Relaxed structures from a DFT study of atomic F adsorbed on Si(111), with one H on each top Si atom

They can include metastable forms and reference structures, such as a clean host or a free molecule. Learned potentials proposed many of the starting structures, and made any amorphous part.

A slab (FH18Si54, net moment 1 μB), relaxed in r2SCAN+rVV10 with the first 27 atoms held:
73
Lattice="11.531 0 0 -5.7655 9.9862 0 0 0 27" pbc="T T F"
H 1.922 1.11 5
H 5.766 1.11 5
H 9.609 1.11 5
H 0 4.438 5
H 3.844 4.438 5
H 7.687 4.438 5
H -1.922 7.767 5
H 1.922 7.767 5
H 5.766 7.767 5
Si 1.922 1.11 6.496
Si 5.766 1.11 6.496
Si 9.609 1.11 6.496
Si 0 4.438 6.496
Si 3.844 4.438 6.496
Si 7.687 4.438 6.496
Si -1.922 7.767 6.496
Si 1.922 7.767 6.496
Si 5.766 7.767 6.496
Si 0 0 7.28
Si 3.844 0 7.28
Si 7.687 0 7.28
Si -1.922 3.329 7.28
Si 1.922 3.329 7.28
Si 5.766 3.329 7.28
Si -3.844 6.657 7.28
Si 0 6.657 7.28
Si 3.844 6.657 7.28
Si 3.843 -0.001 9.638
Si -1.909 3.336 9.611
Si 1.933 3.321 9.64
Si 5.758 3.334 9.624
Si -0.001 6.67 9.64
Si 3.838 6.655 9.63
Si 7.683 6.661 9.629
Si 1.922 9.977 9.624
Si 5.766 9.98 9.629
Si -0.003 2.215 10.404
Si 3.861 2.209 10.45
Si 7.688 2.22 10.357
Si -1.926 5.546 10.404
Si 1.917 5.544 10.42
Si 5.762 5.55 10.418
Si -3.843 8.876 10.429
Si 0 8.894 10.45
Si 3.843 8.873 10.419
Si -0.033 2.21 12.746
Si 7.718 2.237 12.668
Si -1.944 5.521 12.746
Si 3.846 2.227 12.814
Si 1.904 5.535 12.771
Si 5.75 5.552 12.77
Si -3.834 8.882 12.783
Si 0.007 8.868 12.814
Si 3.837 8.861 12.771
Si 1.885 1.124 13.53
Si 9.569 1.098 13.511
Si -0.025 4.421 13.522
Si 3.831 4.449 13.55
Si 7.658 4.41 13.511
Si -1.929 7.724 13.532
Si 5.771 7.771 13.535
Si 1.924 7.746 13.55
Si 5.364 0.875 14.005
H 6.463 1.504 14.793
H 1.827 1.144 15.021
H 9.543 1.136 15.005
H -0.03 4.42 15.017
H 7.678 4.368 15.005
H 3.833 4.47 15.044
H -1.94 7.664 15.022
H 1.943 7.738 15.045
H 5.763 7.763 15.03
F 4.428 0.336 15.228

A slab (FH18Si54, net moment 1 μB), relaxed in r2SCAN+rVV10 with the first 27 atoms held:
73
Lattice="11.531 0 0 -5.7655 9.9862 0 0 0 27" pbc="T T F"
H 1.922 1.11 5
H 5.766 1.11 5
H 9.609 1.11 5
H 0 4.438 5
H 3.844 4.438 5
H 7.687 4.438 5
H -1.922 7.767 5
H 1.922 7.767 5
H 5.766 7.767 5
Si 1.922 1.11 6.496
Si 5.766 1.11 6.496
Si 9.609 1.11 6.496
Si 0 4.438 6.496
Si 3.844 4.438 6.496
Si 7.687 4.438 6.496
Si -1.922 7.767 6.496
Si 1.922 7.767 6.496
Si 5.766 7.767 6.496
Si 0 0 7.28
Si 3.844 0 7.28
Si 7.687 0 7.28
Si -1.922 3.329 7.28
Si 1.922 3.329 7.28
Si 5.766 3.329 7.28
Si -3.844 6.657 7.28
Si 0 6.657 7.28
Si 3.844 6.657 7.28
Si 3.856 0.007 9.61
Si 11.524 0.005 9.624
Si 1.918 3.332 9.629
Si 5.765 3.341 9.64
Si 9.605 3.326 9.63
Si 7.688 6.648 9.624
Si 0.001 6.652 9.629
Si 3.843 6.656 9.638
Si 1.933 9.979 9.64
Si -0.003 2.22 10.418
Si 3.84 2.217 10.402
Si 7.683 2.215 10.42
Si -1.922 5.544 10.419
Si 1.923 5.548 10.43
Si -3.843 8.877 10.358
Si -0.004 8.873 10.403
Si 3.861 8.866 10.45
Si 5.766 5.566 10.45
Si 3.82 2.192 12.744
Si -3.82 8.889 12.67
Si -0.035 8.867 12.745
Si -0.015 2.223 12.771
Si 7.668 2.205 12.771
Si -1.927 5.531 12.771
Si 5.773 5.54 12.815
Si 1.932 5.553 12.784
Si 3.845 8.885 12.814
Si 1.892 1.079 13.509
Si 5.738 1.092 13.521
Si 0.006 4.441 13.535
Si 3.837 4.394 13.532
Si -1.964 7.754 13.509
Si 1.882 7.783 13.531
Si 9.596 1.121 13.55
Si 7.691 4.416 13.551
Si 5.365 7.533 14.007
H 6.455 8.156 14.813
H 1.914 1.035 15.003
H 5.732 1.088 15.016
H 9.599 1.14 15.045
H 3.825 4.33 15.022
H -0.006 4.434 15.03
H 7.71 4.409 15.045
H -1.99 7.794 15.003
H 1.822 7.804 15.02
F 4.421 6.989 15.222

A slab (FH18Si54, net moment 1 μB), relaxed in r2SCAN+rVV10 with the first 27 atoms held:
73
Lattice="11.531 0 0 -5.7655 9.9862 0 0 0 27" pbc="T T F"
H 1.922 1.11 5
H 5.766 1.11 5
H 9.609 1.11 5
H 0 4.438 5
H 3.844 4.438 5
H 7.687 4.438 5
H -1.922 7.767 5
H 1.922 7.767 5
H 5.766 7.767 5
Si 1.922 1.11 6.496
Si 5.766 1.11 6.496
Si 9.609 1.11 6.496
Si 0 4.438 6.496
Si 3.844 4.438 6.496
Si 7.687 4.438 6.496
Si -1.922 7.767 6.496
Si 1.922 7.767 6.496
Si 5.766 7.767 6.496
Si 0 0 7.28
Si 3.844 0 7.28
Si 7.687 0 7.28
Si -1.922 3.329 7.28
Si 1.922 3.329 7.28
Si 5.766 3.329 7.28
Si -3.844 6.657 7.28
Si 0 6.657 7.28
Si 3.844 6.657 7.28
Si 3.844 0.001 9.633
Si 7.692 0.002 9.626
Si 11.527 0.002 9.626
Si 1.924 3.328 9.63
Si 5.765 3.328 9.63
Si 9.609 3.324 9.625
Si -3.844 6.658 9.632
Si 0.001 6.658 9.632
Si 3.844 6.657 9.629
Si 0.001 2.219 10.414
Si 3.845 2.219 10.423
Si 7.688 2.219 10.414
Si -1.921 5.543 10.41
Si 1.924 5.546 10.417
Si 5.766 5.546 10.417
Si -3.847 8.879 10.413
Si 0.005 8.879 10.413
Si 3.844 8.875 10.417
Si 0.002 2.215 12.763
Si 3.845 2.216 12.776
Si 7.687 2.214 12.764
Si -1.921 5.523 12.768
Si 1.925 5.546 12.768
Si 5.765 5.546 12.768
Si -3.858 8.887 12.773
Si 0.016 8.886 12.773
Si 3.845 8.877 12.768
Si -1.921 7.759 13.404
Si 1.921 1.116 13.545
Si 5.768 1.115 13.546
Si 9.611 1.11 13.53
Si 0.009 4.43 13.532
Si 3.845 4.436 13.535
Si 7.682 4.43 13.533
Si 1.928 7.762 13.536
Si 5.763 7.762 13.536
H 1.902 1.121 15.037
H 5.787 1.12 15.037
H 9.611 1.111 15.024
H 0.004 4.429 15.027
H 3.846 4.442 15.029
H 7.687 4.429 15.027
H 1.928 7.764 15.03
H 5.764 7.764 15.03
H -1.936 8.694 15.675
F -1.94 9.374 16.318
